Relaxed surfaces of MgZnS2 (Pna21)

Miller indices refer to the conventional cell with roughly a = 6.8 Å, b = 7.8 Å, c = 6.3 Å. A slab's termination, or an adsorbate's site, needn't be the most stable one. Unless it was free, the lattice is the bulk crystal's, which may come from another functional.

A (110) slab (8 Mg, 16 S and 8 Zn atoms), relaxed in r2SCAN+rVV10 with the first 12 atoms held:
32
Lattice="6.3402 0 0 0 10.3217 0 0 0 23.6684" pbc="T T F"
Mg 3.163 4.757 10.118
S 5.606 4.79 10.054
S 2.436 0.43 10.982
Mg 6.333 0.362 11.006
S 5.606 8.39 11.402
Mg 3.163 8.458 11.379
S 2.436 4.03 12.33
Mg 6.333 4.064 12.266
Zn 3.178 1.843 12.694
S 5.513 1.827 12.759
S 2.343 7.645 13.52
Zn 0.008 7.712 13.513
S 2.542 10.039 7.105
S 5.55 7.605 7.543
Mg 0.242 9.734 7.541
Zn 3.434 8.184 7.974
S 2.428 3.321 8.315
Zn 3.118 1.196 8.804
S 5.52 1.164 8.831
Zn 0.312 3.139 8.89
S 2.343 7.011 9.615
Zn 6.327 6.995 9.618
Zn 3.161 5.512 14.037
S 5.519 5.573 13.979
S 2.337 1.105 14.764
Zn 6.28 0.985 14.871
Mg 3.414 9.288 14.878
S 5.718 9.11 15.259
Mg 0.252 4.438 15.817
Mg 3.444 2.802 16.071
S 2.522 4.973 16.185
S 5.695 2.4 16.617

A (320) slab (24 Mg, 48 S and 24 Zn atoms), relaxed in r2SCAN+rVV10:
96
Lattice="6.3402 0 0 0 27.0413 0 0 0 24.2179" pbc="T T F"
S 5.627 20.754 7.042
S 2.315 23.178 7.025
S 5.498 0.574 7.138
S 2.333 2.837 7.108
S 5.644 13.883 7.075
S 2.465 16.482 7.097
S 5.494 7.189 7.182
S 2.474 9.667 7.174
Mg 3.373 14.333 7.541
Mg 3.334 21.102 7.516
Mg 0.172 9.285 7.603
Mg 0.206 16.006 7.601
Zn 0.222 22.704 7.637
Zn 3.368 0.95 7.709
Zn 0.204 2.476 7.686
Zn 3.384 7.691 7.717
Mg 3.09 24.226 9.042
Mg 3.111 3.965 9.093
Zn 6.278 6.189 9.099
S 2.294 6.265 9.14
Zn 3.128 10.699 9.134
Zn 6.29 12.93 9.069
Zn 3.108 17.435 9.093
Mg 6.278 19.691 9.103
Mg 6.268 26.458 9.109
S 5.573 3.951 9.165
S 5.483 10.737 9.229
S 2.308 12.889 9.156
S 5.461 17.394 9.244
S 2.396 19.669 9.238
S 5.551 24.117 9.157
S 2.387 26.566 9.226
S 5.552 14.072 11.018
S 2.285 16.326 11.006
S 2.295 23.012 11.039
S 5.559 7.23 11.113
S 2.39 9.657 11.135
Zn 6.288 16.293 11.14
S 5.462 20.888 11.091
Zn 6.295 23.074 11.131
S 5.474 0.516 11.17
Zn 3.132 0.578 11.199
S 2.404 2.809 11.178
Mg 6.287 2.824 11.222
Mg 3.109 7.315 11.19
Mg 6.278 9.568 11.226
Mg 3.105 14.032 11.158
Zn 3.121 20.828 11.154
Mg 3.108 17.438 12.991
Mg 6.279 19.691 13.028
Mg 3.117 24.182 12.996
S 5.574 24.197 13.04
Zn 6.302 26.428 13.019
S 2.304 26.49 13.048
Zn 3.125 3.932 13.087
S 2.292 6.117 13.127
Zn 6.291 6.178 13.064
Zn 3.118 10.713 13.078
Mg 6.275 12.973 13.06
S 5.56 17.349 13.083
S 2.389 19.776 13.105
S 5.465 3.994 13.179
S 5.456 10.68 13.212
S 2.382 12.933 13.2
S 5.557 0.439 14.992
S 5.566 7.336 14.98
S 2.291 9.611 14.974
S 2.313 16.268 14.989
Mg 3.098 0.548 15.109
S 2.381 2.889 15.06
Mg 3.108 7.315 15.115
Zn 6.278 9.571 15.125
Zn 3.12 14.076 15.148
S 5.478 14.116 15.062
Zn 6.298 16.306 15.084
S 5.464 20.741 15.077
Zn 3.108 20.817 15.119
Mg 6.281 23.041 15.125
S 2.403 23.055 15.053
Mg 6.26 2.78 15.176
Zn 0.214 19.315 16.501
Zn 3.374 24.529 16.532
Zn 0.198 26.055 16.509
Zn 3.392 4.302 16.581
Mg 3.376 11 16.616
Mg 3.342 17.721 16.615
Mg 0.164 5.904 16.701
Mg 0.203 12.673 16.677
S 5.644 17.339 17.044
S 2.324 19.817 17.035
S 5.635 10.524 17.121
S 2.474 13.123 17.143
S 5.503 24.169 17.11
S 2.327 26.431 17.08
S 5.485 3.828 17.193
S 2.457 6.251 17.176

A (210) slab (16 Mg, 32 S and 16 Zn atoms), relaxed in r2SCAN+rVV10 with the first 27 atoms held:
64
Lattice="6.3402 0 0 0 17.0172 0 0 0 27.7873" pbc="T T F"
S 2.343 14.909 11.322
Zn 0.008 14.974 11.336
S 5.513 2.416 11.948
Zn 3.178 2.451 11.891
Mg 6.333 4.697 12.149
S 2.436 4.646 12.2
S 5.606 9.084 12.623
Mg 3.163 9.156 12.621
Mg 6.333 11.391 12.933
S 2.436 11.463 12.931
Mg 3.163 15.849 13.405
S 5.606 15.9 13.354
S 2.343 1.113 13.606
Zn 0.008 1.078 13.663
Zn 3.178 5.572 14.218
S 5.513 5.638 14.231
S 2.343 7.738 14.419
Zn 0.008 7.803 14.433
Zn 3.178 12.297 14.988
S 5.513 12.262 15.045
Mg 6.333 14.543 15.246
S 2.436 14.493 15.297
S 5.606 1.912 15.72
Mg 3.163 1.985 15.718
Mg 6.333 4.22 16.03
S 2.436 4.292 16.028
S 5.606 8.729 16.451
S 5.73 13.125 7.093
S 2.416 15.564 7.373
Mg 3.463 13.471 7.623
Zn 0.336 14.977 7.89
S 5.589 9.457 8.72
Mg 6.319 11.731 8.983
S 2.456 11.82 9.107
Zn 3.495 9.803 9.286
S 5.613 16.258 9.509
Mg 3.13 16.456 9.502
S 2.543 1.761 9.778
Mg 0.268 1.347 10.118
S 5.72 5.947 10.183
Zn 6.265 8.161 10.504
S 2.332 8.269 10.494
Mg 3.427 6.129 10.594
S 5.533 12.795 11.096
Zn 3.197 12.764 11.154
Mg 3.157 8.744 16.466
Zn 0.018 10.913 16.735
S 2.354 11.009 16.745
Zn 0.326 0.422 17.072
S 5.511 15.503 17.339
Zn 3.103 15.482 17.388
S 2.439 0.662 17.612
Zn 3.521 5.44 17.677
S 5.596 4.951 18.2
Mg 6.306 7.236 18.362
S 2.454 7.338 18.363
S 5.634 11.767 18.822
Mg 0.292 13.962 18.797
Mg 3.16 11.945 18.905
S 2.563 14.239 19.243
Zn 3.492 8.666 19.958
Zn 0.317 10.14 20.102
S 5.609 8.212 20.466
S 2.435 10.482 20.703

A (010) slab (12 Mg, 24 S and 12 Zn atoms), relaxed in r2SCAN+rVV10 with the first 22 atoms held:
48
Lattice="6.3402 0 0 0 6.747 0 0 0 35.9105" pbc="T T F"
S 2.436 0.613 13.128
Mg 6.333 0.586 13.061
Zn 3.178 2.832 13.078
S 2.436 3.986 14.971
Mg 6.333 3.96 15.038
Zn 3.178 6.206 15.021
S 5.513 6.244 15.076
S 2.343 0.503 16.929
Zn 0.008 0.541 16.983
Mg 3.163 2.787 16.967
S 5.606 2.761 17.034
Zn 0.008 3.915 18.927
S 5.606 6.134 18.877
Mg 3.163 6.161 18.944
S 2.343 3.876 18.981
S 5.513 2.871 20.835
S 2.436 0.613 20.939
Mg 6.333 0.586 20.872
Zn 3.178 2.832 20.889
S 2.436 3.986 22.783
Mg 6.333 3.96 22.85
Zn 3.178 6.206 22.833
S 2.501 3.888 7.042
S 5.527 6.357 7.139
Mg 0.223 4.263 7.554
Zn 3.41 5.838 7.642
S 2.329 0.47 9.12
Zn 6.308 0.534 9.095
Mg 3.161 2.759 9.074
S 5.617 2.779 9.219
S 5.609 6.142 11.05
S 2.352 3.846 11.144
Zn 0.013 3.918 11.132
Mg 3.159 6.143 11.153
S 5.51 2.872 13.027
S 5.51 6.246 22.884
Zn 0.013 0.544 24.778
S 2.352 0.473 24.766
Mg 3.159 2.77 24.757
S 5.609 2.769 24.861
S 5.617 6.152 26.691
S 2.329 3.843 26.79
Zn 6.308 3.907 26.815
Mg 3.161 6.133 26.837
Zn 3.41 2.464 28.268
Mg 0.223 0.89 28.357
S 5.527 2.984 28.772
S 2.501 0.514 28.868

A (110) slab (12 Mg, 24 S and 12 Zn atoms), relaxed in r2SCAN+rVV10 with the first 24 atoms held:
48
Lattice="6.3402 0 0 0 10.3217 0 0 0 28.8836" pbc="T T F"
Mg 6.333 8.474 11.019
S 2.436 8.441 11.082
Zn 3.178 6.254 11.447
S 5.513 6.238 11.512
S 2.343 1.734 12.272
Zn 0.008 1.8 12.266
Zn 3.178 9.929 12.729
S 5.513 9.996 12.723
Zn 0.008 5.476 13.549
S 2.343 5.492 13.484
S 5.606 3.289 13.913
Mg 3.163 3.256 13.977
S 2.436 9.251 14.84
Mg 6.333 9.183 14.864
Mg 3.163 6.957 15.237
S 5.606 6.889 15.261
Mg 6.333 2.563 16.125
S 2.436 2.529 16.188
Zn 3.178 0.342 16.553
S 5.513 0.326 16.618
S 2.343 6.144 17.378
Zn 0.008 6.21 17.372
Zn 3.178 4.018 17.835
S 5.513 4.084 17.829
S 2.407 7.705 7.07
S 5.557 5.485 7.535
Zn 0.282 7.442 7.668
Zn 3.424 5.961 8.011
S 2.394 1.16 8.227
S 5.594 9.195 8.791
Mg 3.104 9.258 8.793
Zn 0.318 0.892 8.893
Mg 6.321 4.764 9.706
S 2.441 4.828 9.751
Mg 3.139 2.488 10.068
S 5.598 2.465 10.157
S 2.323 9.918 18.584
Zn 6.307 9.965 18.716
S 5.615 7.719 19.003
Mg 3.16 7.689 19.108
Mg 3.405 1.176 20.007
Mg 6.275 3.202 20.048
S 2.418 3.37 19.97
S 5.675 0.908 20.51
Mg 0.219 6.633 20.949
Zn 3.468 5.061 21.162
S 2.511 7.072 21.346
S 5.556 4.684 21.818

A (120) slab (24 Mg, 48 S and 24 Zn atoms), relaxed in r2SCAN+rVV10 with the first 32 atoms held:
96
Lattice="6.3402 0 0 0 15.5917 0 0 0 32.4933" pbc="T T F"
S 2.343 9.692 13.92
Mg 6.333 1.95 13.995
S 2.343 5.745 14.006
Zn 0.008 5.805 13.979
Zn 0.008 9.699 13.987
Mg 6.333 13.632 14.016
S 2.436 13.688 13.971
S 2.436 1.94 14.066
S 5.606 7.751 15.047
Zn 3.178 3.886 15.135
S 5.513 3.946 15.107
Mg 3.163 7.741 15.119
S 5.606 11.594 15.142
Mg 3.163 11.651 15.097
Zn 3.178 15.584 15.126
S 5.513 -0.002 15.193
S 2.343 15.532 17.3
S 2.436 3.936 17.351
Mg 6.333 3.879 17.396
S 2.436 7.779 17.446
Mg 6.333 7.789 17.375
Zn 0.008 11.644 17.359
S 2.343 11.584 17.386
Zn 0.008 15.538 17.367
S 5.606 13.59 18.427
S 5.606 1.842 18.522
Mg 3.163 1.898 18.477
Zn 3.178 5.831 18.507
Zn 3.178 9.725 18.515
S 5.513 9.785 18.487
Mg 3.163 13.58 18.499
S 5.513 5.838 18.573
S 2.451 13.6 7.007
S 2.56 2.008 7.077
S 2.578 5.85 7.15
S 2.449 9.641 7.093
Mg 0.294 5.876 7.636
Mg 0.309 1.941 7.668
Zn 0.364 9.728 7.767
Zn 0.395 13.588 7.754
Zn 3.126 3.903 8.248
Mg 3.149 11.648 8.231
Mg 3.154 15.559 8.216
Zn 3.128 7.785 8.267
S 5.631 11.669 8.321
S 5.519 3.907 8.428
S 5.527 7.875 8.363
S 5.626 15.479 8.396
S 2.35 3.855 10.506
Zn 0.024 3.861 10.628
S 2.434 7.849 10.558
S 2.444 11.689 10.635
S 2.356 15.492 10.581
Zn 0.028 15.557 10.643
Mg 6.332 7.793 10.686
Mg 6.338 11.702 10.681
Mg 3.146 1.901 11.718
S 5.601 1.913 11.666
Mg 3.142 5.813 11.699
Zn 3.143 9.744 11.723
Zn 3.15 13.632 11.734
S 5.496 13.708 11.738
S 5.595 5.744 11.769
S 5.488 9.75 11.83
S 2.318 5.78 20.663
S 2.424 9.786 20.724
S 2.326 1.822 20.755
Zn 6.32 1.898 20.759
Zn 6.313 5.786 20.77
Mg 6.312 9.717 20.794
S 2.431 13.617 20.828
Mg 6.316 13.629 20.775
Mg 3.168 3.828 21.812
Mg 3.162 7.737 21.807
Zn 3.198 15.564 21.85
S 5.526 0.038 21.913
S 5.615 3.841 21.858
S 5.604 7.681 21.936
Zn 3.194 11.669 21.865
S 5.52 11.675 21.988
S 2.456 0.051 24.098
S 2.357 7.655 24.13
S 2.349 11.623 24.065
S 2.46 3.861 24.173
Zn 6.298 7.745 24.226
Zn 6.296 11.627 24.246
Mg 6.32 3.882 24.263
Mg 6.325 15.563 24.277
Zn 3.565 1.942 24.739
Zn 3.534 5.802 24.727
Mg 3.479 13.589 24.825
Mg 3.464 9.654 24.858
S 5.748 9.68 25.343
S 5.619 5.889 25.4
S 5.73 13.522 25.416
S 5.621 1.93 25.486

A (100) slab (12 Mg, 24 S and 12 Zn atoms), relaxed in r2SCAN+rVV10 with the first 16 atoms held:
48
Lattice="6.3402 0 0 0 7.8113 0 0 0 32.413" pbc="T T F"
Mg 3.163 2.942 13.934
S 5.606 2.875 13.907
Zn 3.178 6.83 13.979
S 5.513 6.885 14.017
S 2.343 0.927 15.022
Zn 0.008 0.981 15.061
S 2.436 4.937 15.133
Mg 6.333 4.87 15.106
Mg 3.163 0.964 17.307
S 5.606 1.031 17.28
S 5.513 4.832 17.391
Zn 3.178 4.887 17.352
Zn 0.008 2.925 18.434
S 2.343 2.979 18.396
S 2.436 6.78 18.506
Mg 6.333 6.847 18.479
S 5.754 2.891 7.026
S 5.616 6.893 7.11
Mg 3.487 2.907 7.56
Zn 3.526 6.854 7.774
Zn 6.297 0.994 8.196
Mg 6.329 4.883 8.246
S 2.357 0.92 8.292
S 2.463 4.931 8.391
S 5.608 1.029 10.499
Mg 3.165 0.971 10.612
S 5.526 4.83 10.599
Zn 3.199 4.879 10.642
Zn 6.319 2.918 11.667
S 2.325 2.987 11.658
Mg 6.314 6.847 11.714
S 2.428 6.771 11.765
S 5.598 2.865 20.648
Mg 3.144 2.941 20.699
Zn 3.149 6.824 20.746
S 5.495 6.893 20.755
S 2.356 0.924 21.814
Zn 0.029 0.973 21.771
Mg 6.335 4.877 21.801
S 2.438 4.935 21.914
S 5.633 1.026 24.022
S 5.527 4.826 24.121
Mg 3.159 0.978 24.167
Zn 3.127 4.899 24.217
Zn 0.355 2.948 24.639
Mg 0.317 6.812 24.853
S 2.446 2.987 25.303
S 2.583 6.797 25.387

A (210) slab (24 Mg, 48 S and 24 Zn atoms), relaxed in r2SCAN+rVV10 with the first 32 atoms held:
96
Lattice="6.3402 0 0 0 17.0172 0 0 0 32.4808" pbc="T T F"
Mg 3.163 16.327 13.354
S 5.606 16.255 13.356
Mg 6.333 1.544 13.666
S 2.436 1.617 13.664
Mg 3.163 6.003 14.138
S 5.606 6.054 14.087
S 2.343 8.284 14.339
Zn 0.008 8.25 14.396
Zn 3.178 12.743 14.951
S 5.513 12.809 14.964
S 2.343 14.909 15.152
Zn 0.008 14.974 15.166
Zn 3.178 2.451 15.721
S 5.513 2.416 15.778
S 2.436 4.646 16.03
Mg 6.333 4.697 15.979
S 5.606 9.084 16.453
Mg 3.163 9.156 16.451
Mg 6.333 11.391 16.763
S 2.436 11.463 16.761
Mg 3.163 15.849 17.235
S 5.606 15.9 17.184
S 2.343 1.113 17.436
Zn 0.008 1.078 17.493
Zn 3.178 5.572 18.048
S 5.513 5.638 18.061
S 2.343 7.738 18.249
Zn 0.008 7.803 18.263
Zn 3.178 12.297 18.818
S 5.513 12.262 18.875
S 2.436 14.493 19.127
Mg 6.333 14.543 19.076
S 5.715 13.511 7.019
S 2.526 16.075 7.355
Mg 3.452 13.897 7.527
S 5.692 3.292 7.796
Mg 0.269 15.543 7.801
S 2.38 5.701 8.044
Mg 3.395 3.58 8.282
Zn 0.284 5.166 8.595
S 5.57 10.051 8.583
Zn 6.287 12.218 8.845
S 2.348 12.267 8.949
Zn 3.477 10.314 9.218
Zn 3.165 16.785 9.445
S 5.517 16.731 9.587
Mg 6.337 2.007 9.731
S 2.456 1.974 9.836
Mg 3.156 6.496 10.174
S 5.618 6.41 10.256
Mg 6.326 8.761 10.461
S 2.442 8.81 10.58
S 5.607 13.195 10.947
Mg 3.155 13.204 11.079
S 2.337 15.48 11.23
Zn 6.336 15.39 11.318
Zn 3.187 2.902 11.864
S 5.527 2.958 11.851
S 2.357 5.08 12.033
Zn 0.016 5.13 12.081
S 5.526 9.565 12.65
Zn 3.196 9.616 12.651
S 2.433 11.811 12.941
Mg 6.319 11.86 12.866
S 5.612 1.898 19.557
Mg 3.158 1.983 19.565
Mg 0.009 4.216 19.823
S 2.45 4.301 19.88
Mg 3.179 8.686 20.314
S 5.632 8.699 20.307
Zn 0.022 10.91 20.563
S 2.36 10.975 20.559
Zn 3.18 15.436 21.131
S 5.523 15.453 21.181
Zn 0.025 0.592 21.343
S 2.364 0.593 21.404
Zn 3.162 5.071 22.005
S 5.518 5.054 21.954
S 2.466 7.321 22.211
Mg 0.007 7.331 22.255
S 5.614 11.725 22.634
Mg 3.155 11.828 22.733
Mg 6.323 14.029 23.037
S 2.443 14.16 22.955
Zn 0.313 3.551 23.208
S 5.621 1.528 23.396
Mg 3.142 1.621 23.54
S 2.403 3.899 23.814
Zn 3.438 8.63 23.835
Zn 0.264 10.147 23.985
S 5.568 8.207 24.364
S 2.394 10.468 24.576
Zn 3.469 15.394 24.614
Mg 0.27 16.929 24.933
S 5.558 14.831 25.165
S 2.548 0.238 25.433

A (320) slab (36 Mg, 72 S and 36 Zn atoms), relaxed in r2SCAN+rVV10 with the first 48 atoms held:
144
Lattice="6.3402 0 0 0 27.0413 0 0 0 30.0648" pbc="T T F"
S 5.606 24.227 13.012
S 2.343 26.471 13.007
Zn 3.178 3.93 13.104
S 5.513 3.996 13.11
S 2.343 6.104 13.056
Zn 0.008 6.17 13.063
Zn 3.178 10.698 13.099
Mg 6.333 12.96 13.098
Mg 3.163 17.443 13.057
S 5.606 17.372 13.067
Mg 6.333 19.699 13.11
S 2.436 19.77 13.1
Mg 3.163 24.182 13.069
Zn 0.008 26.443 13.067
S 5.513 10.671 13.16
S 2.436 12.915 13.155
Mg 3.163 0.538 15.006
S 5.606 0.466 15.016
S 2.436 2.865 15.049
Mg 3.163 7.277 15.018
S 5.606 7.321 14.961
Zn 0.008 9.538 15.016
S 2.343 9.566 14.956
S 2.343 16.24 15.005
Zn 0.008 16.307 15.012
Zn 3.178 20.834 15.048
Mg 6.333 23.096 15.047
Mg 6.333 2.794 15.059
Zn 3.178 14.066 15.053
S 5.513 14.132 15.059
S 5.513 20.807 15.109
S 2.436 23.051 15.103
S 5.606 17.457 16.91
S 2.343 19.702 16.905
Zn 3.178 3.929 16.997
Mg 6.333 6.191 16.996
S 5.606 10.602 16.965
Mg 3.163 10.674 16.954
Mg 6.333 12.93 17.008
S 2.436 13.001 16.998
Mg 3.163 17.413 16.967
Zn 0.008 19.674 16.965
Zn 3.178 24.202 17.002
S 5.513 24.268 17.008
Zn 0.008 26.443 16.961
S 2.343 26.376 16.954
S 5.513 3.901 17.058
S 2.436 6.146 17.052
S 5.557 0.553 7.14
S 2.394 2.824 7.092
S 5.705 13.9 7.079
S 2.524 16.498 7.118
S 5.686 20.741 7.073
S 2.375 23.17 7.053
S 5.557 7.2 7.159
S 2.536 9.68 7.158
Mg 3.429 14.341 7.528
Mg 3.39 21.089 7.53
Mg 0.231 9.3 7.57
Mg 0.262 16.025 7.603
Zn 0.275 22.699 7.647
Zn 3.424 0.936 7.693
Zn 0.26 2.466 7.656
Zn 3.443 7.697 7.682
Mg 3.167 3.958 9.077
S 5.63 3.952 9.123
Zn 6.338 6.193 9.074
S 2.355 6.262 9.098
Zn 3.188 10.703 9.124
Zn 0.011 12.942 9.073
S 2.371 12.896 9.144
Zn 3.164 17.435 9.123
Mg 6.335 19.692 9.144
Mg 3.143 24.218 9.075
Mg 6.321 26.453 9.125
S 5.544 10.746 9.201
S 5.606 24.11 9.168
S 2.44 26.561 9.215
S 5.52 17.396 9.259
S 2.454 19.671 9.26
S 5.623 14.067 11.038
S 2.352 16.336 11.045
S 5.625 7.225 11.095
Mg 3.176 7.319 11.137
S 2.457 9.659 11.126
Mg 3.175 14.042 11.138
Zn 0.015 16.288 11.142
S 5.525 20.883 11.141
S 2.354 23.017 11.085
Zn 0.014 23.066 11.132
S 5.529 0.515 11.186
Zn 3.188 0.581 11.174
Mg 0.008 2.818 11.169
S 2.462 2.81 11.172
Mg 0.007 9.561 11.181
Zn 3.185 20.836 11.163
Mg 3.178 0.514 18.896
S 5.632 0.522 18.893
Zn 0.018 2.75 18.891
S 2.359 2.817 18.879
Zn 3.184 7.307 18.932
Zn 0.015 9.536 18.902
S 2.355 9.489 18.924
Zn 3.185 14.084 18.923
Mg 0.005 16.33 18.927
S 5.627 20.713 18.939
Mg 3.177 20.811 18.883
Mg 0.006 23.053 18.928
S 5.524 7.355 18.979
S 5.522 14.036 19.02
S 2.453 16.306 19.027
S 2.455 23.148 18.969
S 5.624 10.702 20.805
S 2.349 12.977 20.806
S 5.611 3.812 20.85
Mg 3.151 3.92 20.939
S 2.436 6.263 20.897
Mg 3.165 10.68 20.921
Zn 6.334 12.937 20.942
S 5.541 17.476 20.921
S 2.374 19.626 20.863
Zn 0.018 19.669 20.941
S 2.46 26.421 20.941
Mg 6.313 6.154 20.99
Zn 3.181 17.431 20.992
S 5.525 24.111 20.967
Zn 3.168 24.18 20.991
Mg 6.337 26.415 20.987
Zn 3.431 0.865 22.409
Zn 0.254 2.395 22.372
Zn 3.446 7.674 22.418
Zn 0.273 22.675 22.383
Mg 0.22 9.283 22.535
Mg 3.432 14.348 22.462
Mg 0.259 16.031 22.537
Mg 3.401 21.073 22.495
S 2.387 2.778 22.925
S 5.695 13.875 22.946
S 5.706 20.693 22.907
S 2.387 23.173 22.906
S 5.565 0.507 22.973
S 5.545 7.203 23.012
S 2.516 9.631 22.991
S 2.535 16.473 22.985

A (320) slab (36 Mg, 72 S and 36 Zn atoms), relaxed in r2SCAN+rVV10 with the first 64 atoms held:
144
Lattice="6.3402 0 0 0 27.0413 0 0 0 32.0137" pbc="T T F"
S 5.606 24.227 13.012
S 2.343 26.471 13.007
Zn 3.178 3.93 13.104
S 5.513 3.996 13.11
S 2.343 6.104 13.056
Zn 0.008 6.17 13.063
Zn 3.178 10.698 13.099
Mg 6.333 12.96 13.098
Mg 3.163 17.443 13.057
S 5.606 17.372 13.067
Mg 6.333 19.699 13.11
S 2.436 19.77 13.1
Mg 3.163 24.182 13.069
Zn 0.008 26.443 13.067
S 5.513 10.671 13.16
S 2.436 12.915 13.155
Mg 3.163 0.538 15.006
S 5.606 0.466 15.016
S 2.436 2.865 15.049
Mg 3.163 7.277 15.018
S 5.606 7.321 14.961
Zn 0.008 9.538 15.016
S 2.343 9.566 14.956
S 2.343 16.24 15.005
Zn 0.008 16.307 15.012
Zn 3.178 20.834 15.048
Mg 6.333 23.096 15.047
Mg 6.333 2.794 15.059
Zn 3.178 14.066 15.053
S 5.513 14.132 15.059
S 5.513 20.807 15.109
S 2.436 23.051 15.103
S 5.606 17.457 16.91
S 2.343 19.702 16.905
Zn 3.178 3.929 16.997
Mg 6.333 6.191 16.996
S 5.606 10.602 16.965
Mg 3.163 10.674 16.954
Mg 6.333 12.93 17.008
S 2.436 13.001 16.998
Mg 3.163 17.413 16.967
Zn 0.008 19.674 16.965
Zn 3.178 24.202 17.002
S 5.513 24.268 17.008
Zn 0.008 26.443 16.961
S 2.343 26.376 16.954
S 5.513 3.901 17.058
S 2.436 6.146 17.052
Mg 3.163 0.507 18.916
S 5.606 0.552 18.859
Zn 0.008 2.769 18.914
S 2.343 2.797 18.854
Zn 0.008 9.537 18.91
S 2.343 9.471 18.903
Zn 3.178 14.065 18.946
Mg 6.333 16.327 18.945
S 5.606 20.738 18.914
Mg 3.163 20.81 18.903
S 2.436 23.137 18.947
Zn 3.178 7.297 18.951
S 5.513 7.363 18.957
S 5.513 14.037 19.007
S 2.436 16.282 19.001
Mg 6.333 23.066 18.957
S 5.713 13.915 7.092
S 2.524 16.504 7.129
S 5.697 20.752 7.083
S 2.396 23.19 7.056
Mg 3.448 14.357 7.541
Mg 0.267 16.025 7.629
Mg 3.409 21.121 7.558
Zn 0.315 22.69 7.654
S 5.674 3.858 9.038
S 2.368 6.268 9.014
S 5.569 10.662 9.054
Zn 6.286 12.844 9.056
S 2.346 12.904 9.144
Zn 3.166 17.45 9.122
Mg 3.127 24.325 9.06
S 2.51 26.658 9.066
Mg 0.001 19.696 9.15
S 5.603 24.11 9.155
S 5.517 17.407 9.269
S 2.457 19.686 9.262
Mg 3.371 4.179 9.481
Mg 0.248 26.273 9.529
Zn 0.265 5.815 9.608
Zn 3.468 10.99 9.633
Mg 3.141 7.296 11.043
S 5.61 14.055 11.032
S 2.337 16.36 11.044
Zn 3.139 0.504 11.076
Mg 6.325 2.816 11.113
S 5.605 7.244 11.119
Mg 6.31 9.607 11.08
Mg 3.16 14.084 11.148
Zn 6.337 16.276 11.143
S 5.521 20.884 11.144
S 2.359 23.041 11.066
Zn 0.019 23.05 11.139
S 5.496 0.522 11.214
S 2.442 2.762 11.213
S 2.43 9.648 11.154
Zn 3.176 20.852 11.167
Mg 3.167 10.69 20.829
S 5.623 10.65 20.849
Zn 0.005 12.877 20.84
S 2.346 12.973 20.829
Zn 0.018 19.64 20.835
S 5.606 3.844 20.852
Mg 3.144 3.898 20.913
S 2.429 6.247 20.897
Zn 3.174 17.457 20.879
S 5.518 17.48 20.926
S 2.357 19.647 20.893
S 2.44 26.411 20.944
Mg 6.31 6.202 20.98
Zn 3.14 24.151 20.972
S 5.498 24.154 20.957
Mg 6.32 26.457 20.955
Zn 3.412 0.865 22.401
Zn 0.239 2.417 22.369
Zn 3.498 7.564 22.424
Zn 0.296 22.797 22.37
S 5.611 13.944 22.796
S 2.438 16.403 22.84
S 5.611 20.803 22.77
S 2.377 2.783 22.911
Mg 6.296 9.425 22.94
S 2.441 9.534 22.889
Mg 3.155 14.065 22.887
Mg 6.32 16.279 22.933
Mg 3.133 20.909 22.899
S 2.393 23.202 22.912
S 5.55 0.523 22.955
S 5.563 7.142 23.047
Zn 3.466 11.02 24.345
Zn 0.266 12.518 24.302
Zn 3.465 17.816 24.349
Mg 0.263 19.378 24.486
S 5.582 10.637 24.912
S 2.394 12.912 24.863
S 2.541 19.76 24.941
S 5.554 17.319 24.955

A (010) slab (12 Mg, 24 S and 12 Zn atoms), relaxed in r2SCAN+rVV10 with the first 22 atoms held:
48
Lattice="6.3402 0 0 0 6.747 0 0 0 35.9004" pbc="T T F"
Zn 0.008 3.915 13.063
S 2.343 3.876 13.118
Mg 3.163 6.161 13.08
Mg 6.333 0.586 15.009
Zn 3.178 2.832 15.026
S 5.513 2.871 14.971
S 2.436 0.613 15.076
S 2.436 3.986 16.919
Mg 6.333 3.96 16.986
Zn 3.178 6.206 16.969
S 5.513 6.244 17.023
Zn 0.008 0.541 18.931
S 2.343 0.503 18.877
Mg 3.163 2.787 18.914
S 5.606 2.761 18.981
S 5.606 6.134 20.825
Zn 0.008 3.915 20.875
S 2.343 3.876 20.929
Mg 3.163 6.161 20.892
Mg 6.333 0.586 22.82
Zn 3.178 2.832 22.837
S 5.513 2.871 22.783
S 2.537 0.496 7.122
S 5.567 2.948 7.052
Mg 0.226 0.859 7.512
Zn 3.465 2.478 7.64
S 2.454 3.947 9.098
Mg 6.327 3.959 9.104
Zn 3.179 6.191 9.07
S 5.53 6.252 9.217
S 2.36 0.476 11.035
Zn 0.024 0.544 11.138
Mg 3.171 2.773 11.125
S 5.624 2.769 11.155
S 5.61 6.133 13.017
S 2.439 0.614 22.884
S 2.454 3.978 24.745
Mg 0.001 3.974 24.776
Zn 3.194 6.203 24.762
S 5.53 6.271 24.866
S 2.36 0.495 26.683
Zn 0.009 0.556 26.83
Mg 3.157 2.788 26.796
S 5.624 2.8 26.802
Zn 0.294 4.269 28.261
Mg 3.396 5.888 28.388
S 2.397 3.799 28.848
S 5.707 6.251 28.778
